Relaxed structures from a DFT study of the reaction O-SiH(NMe2)2* + O3 → O-SiH(NMe2)(NMeCH2-OOOH)* (oxidant's insertion; following O-H* + SiH(NMe2)3 → O-SiH(NMe2)2* + HNMe2; the grafted Si is bonded to one O of the surface) on α-cristobalite SiO2(101) with 4.9 single silanols per nm²

They can include metastable forms and reference structures, such as a clean host or a free molecule. Learned potentials proposed many of the starting structures, and made any amorphous part.

A slab (C4H28N2O67Si33), relaxed in r2SCAN+rVV10 with the first 40 atoms held:
134
Lattice="12.8567 0 0 -2.0524 12.6918 0 0 0 27.5" pbc="T T F"
H 7.08 2.814 6
H 3.353 5.987 6
H -0.375 9.16 6
H 8.755 12.333 6
H 1.73 0.184 6.474
H 10.859 3.357 6.474
H 7.132 6.53 6.474
H 3.405 9.703 6.474
O 5.86 1.102 7.332
O 2.133 4.275 7.332
O 11.262 7.448 7.332
O 7.535 10.621 7.332
Si 6.589 2.542 7.355
Si 2.862 5.715 7.355
Si -0.866 8.888 7.355
Si 8.264 12.061 7.355
Si 2.254 0.295 7.843
O 9.267 0.518 7.773
Si 11.383 3.467 7.843
O 5.539 3.691 7.773
Si 7.656 6.64 7.843
O 1.812 6.864 7.773
Si 3.929 9.813 7.843
O 10.941 10.037 7.773
O 0 2.816 7.898
O 9.129 5.989 7.898
O 5.402 9.162 7.898
O 1.675 12.335 7.898
Si 5.232 0.017 8.345
O 2.383 1.84 8.29
Si 1.505 3.19 8.345
O 11.512 5.013 8.29
Si 10.634 6.363 8.345
O 7.785 8.186 8.29
Si 6.907 9.536 8.345
O 4.058 11.358 8.29
O 7.806 2.577 8.414
O 4.078 5.75 8.414
O 0.351 8.923 8.414
O 9.481 12.096 8.414
Si 9.106 1.721 8.846
Si 10.777 11.239 8.85
O 10.409 2.674 8.865
Si 5.379 4.891 8.853
O 6.68 5.849 8.863
Si 1.65 8.065 8.855
O 2.953 9.02 8.864
O -0.772 12.189 8.866
O 5.223 0.657 9.835
O 1.524 3.828 9.819
O 10.677 7.011 9.821
O 6.948 10.153 9.831
O 8.905 1.146 10.339
O 5.21 4.296 10.346
O 10.55 10.681 10.349
O 1.457 7.501 10.358
O 9.274 5.303 11.219
Si 4.629 0.389 11.313
O 0.185 2.123 11.308
Si 0.923 3.565 11.288
Si 10.029 6.734 11.266
O 5.522 8.494 11.295
Si 6.308 9.906 11.286
O 1.835 11.638 11.283
O -0.134 4.738 11.633
O 8.99 7.914 11.624
O 5.301 11.126 11.598
Si 9.461 1.333 11.846
O 3.598 1.545 11.766
Si 5.725 4.499 11.87
Si 1.964 7.66 11.89
Si 11.083 10.826 11.868
O 10.931 0.694 11.996
O -0.295 10.19 11.986
O 7.206 3.889 12.088
O 3.437 7.038 12.077
O 5.834 6.064 12.242
O 9.595 2.891 12.252
O 2.131 3.657 12.346
O 2.078 9.217 12.324
Si 1.225 10.584 12.348
O -1.626 12.37 12.334
O 5.832 0.397 12.398
Si 12.452 1.069 12.392
Si 8.749 4.263 12.35
O 11.192 6.752 12.391
Si 4.973 7.422 12.387
O 7.483 9.934 12.396
Si 5.118 12.247 12.743
O 8.433 0.563 12.827
Si 3.393 2.766 12.828
O 4.716 3.703 12.843
Si -0.354 5.878 12.762
O 0.926 6.862 12.843
Si 8.782 9.046 12.766
O 10.074 10.019 12.84
O 8.954 4.941 13.822
O 1.211 11.266 13.826
O 12.562 1.738 13.867
O 5.088 8.027 13.887
H 9.861 4.918 14.158
O -0.717 5.178 14.188
H 5.972 8.238 14.211
O 8.445 8.341 14.192
O 4.928 11.502 14.159
O 2.993 2.298 14.307
H 8.736 7.431 14.312
H -0.291 4.337 14.385
H 1.993 11.457 14.389
H 0.294 1.3 14.5
H 6.936 2.416 14.525
H -0.131 11.995 14.537
H 3.258 1.532 14.83
H 5.426 1.599 14.915
O -0.672 12.467 15.223
C 6.353 1.978 15.344
H 3.299 9.594 15.427
H 9.009 1.735 15.699
Si 4.704 11.967 15.712
N 7.084 0.912 16.013
H 6.097 2.78 16.045
N 3.02 11.599 16.043
H 1.694 9.943 16.078
C 2.758 10.15 16.197
O 3.259 0.463 16.406
O 0.046 12.187 16.373
C 8.379 1.349 16.511
H 5.599 11.146 16.553
H 8.905 0.523 16.99
C 2.297 12.439 16.967
H 8.252 2.148 17.249
H 3.083 9.784 17.176
H 4.988 0.558 17.332
H 1.925 11.864 17.822

A slab (C4H28N2O67Si33), relaxed in r2SCAN+rVV10 with the first 40 atoms held:
134
Lattice="12.8567 0 0 -2.0524 12.6918 0 0 0 27.5" pbc="T T F"
H 7.08 2.814 6
H 3.353 5.987 6
H -0.375 9.16 6
H 8.755 12.333 6
H 1.73 0.184 6.474
H 10.859 3.357 6.474
H 7.132 6.53 6.474
H 3.405 9.703 6.474
O 5.86 1.102 7.332
O 2.133 4.275 7.332
O 11.262 7.448 7.332
O 7.535 10.621 7.332
Si 6.589 2.542 7.355
Si 2.862 5.715 7.355
Si -0.866 8.888 7.355
Si 8.264 12.061 7.355
Si 2.254 0.294 7.843
O 9.266 0.518 7.774
Si 11.383 3.467 7.843
O 5.539 3.691 7.774
Si 7.656 6.64 7.843
O 1.812 6.864 7.774
Si 3.929 9.813 7.843
O 10.942 10.037 7.774
O 0 2.816 7.898
O 9.129 5.989 7.898
O 5.402 9.162 7.898
O 1.675 12.335 7.898
Si 5.232 0.017 8.345
O 2.383 1.84 8.29
Si 1.505 3.19 8.345
O 11.512 5.013 8.29
Si 10.634 6.363 8.345
O 7.785 8.186 8.29
Si 6.907 9.536 8.345
O 4.058 11.358 8.29
O 7.806 2.577 8.414
O 4.078 5.75 8.414
O 0.351 8.923 8.414
O 9.48 12.096 8.414
Si 9.106 1.722 8.838
O 10.407 2.677 8.866
Si 5.374 4.888 8.855
O 6.68 5.842 8.865
Si 1.653 8.07 8.858
O 2.958 9.019 8.861
Si 10.777 11.238 8.852
O -0.776 12.193 8.864
O 5.294 0.651 9.823
O 1.504 3.831 9.828
O 10.653 6.965 9.844
O 6.932 10.157 9.832
O 8.906 1.12 10.317
O 5.159 4.295 10.344
O 1.474 7.559 10.381
O 10.562 10.677 10.351
Si 4.608 0.36 11.248
O 1.776 11.637 11.176
O 0.073 2.187 11.283
Si 0.871 3.6 11.292
O 9.151 5.383 11.331
Si 10.004 6.759 11.304
O 5.575 8.459 11.312
Si 6.299 9.905 11.291
O 3.574 1.56 11.56
O 9.027 8.002 11.626
O 5.253 11.094 11.609
O -0.12 4.812 11.673
Si 9.401 1.337 11.835
Si 5.658 4.453 11.878
Si 1.966 7.757 11.916
Si 11.085 10.877 11.871
O -0.304 10.242 12.043
O 10.862 0.69 12.059
O 7.136 3.827 12.059
O 3.432 7.121 12.123
O 9.549 2.903 12.2
O 5.767 6.009 12.285
O -1.64 12.446 12.253
O 5.744 0.345 12.403
Si 12.387 1.099 12.351
O 2.06 3.568 12.385
Si 8.665 4.246 12.374
O 11.162 6.748 12.432
Si 4.987 7.419 12.417
O 2.07 9.307 12.378
O 7.474 9.987 12.397
Si 1.215 10.681 12.37
Si 3.351 2.658 12.729
Si 5.061 12.235 12.735
O 8.335 0.594 12.78
O 4.639 3.635 12.842
Si -0.334 5.952 12.814
Si 8.785 9.123 12.771
O 0.919 6.964 12.851
O 10.06 10.114 12.862
O 1.282 11.529 13.75
O 12.462 1.74 13.859
O 8.889 4.823 13.879
O 5.162 8.028 13.909
H 3.067 0.895 14.046
O 3.023 1.863 14.115
H 0.48 1.976 14.196
H 6.062 8.209 14.207
O 8.429 8.416 14.194
O 4.949 11.526 14.175
O -0.445 5.313 14.296
H 8.875 7.592 14.409
H 2.01 11.483 14.442
H 6.884 2.251 14.47
H 9.206 4.16 14.517
H 11.556 5.018 14.618
H 11.148 2.58 14.724
H 5.321 1.51 14.822
H 3.441 9.46 15.184
C 6.23 1.9 15.274
O 10.5 3.029 15.318
H 1.774 9.632 15.749
Si 4.598 11.894 15.722
O 9.132 1.229 15.756
H 5.948 2.753 15.897
C 2.81 9.921 15.946
N 2.934 11.392 15.892
N 6.869 0.867 16.094
O 10.248 1.994 16.268
H 5.496 11.134 16.617
C 8.056 1.294 16.74
H 1.044 11.774 16.715
H 4.241 0.427 16.841
H 3.097 9.526 16.927
C 2.089 12.036 16.901
H 7.976 2.33 17.085
H 8.315 0.636 17.572
H 2.342 11.717 17.92
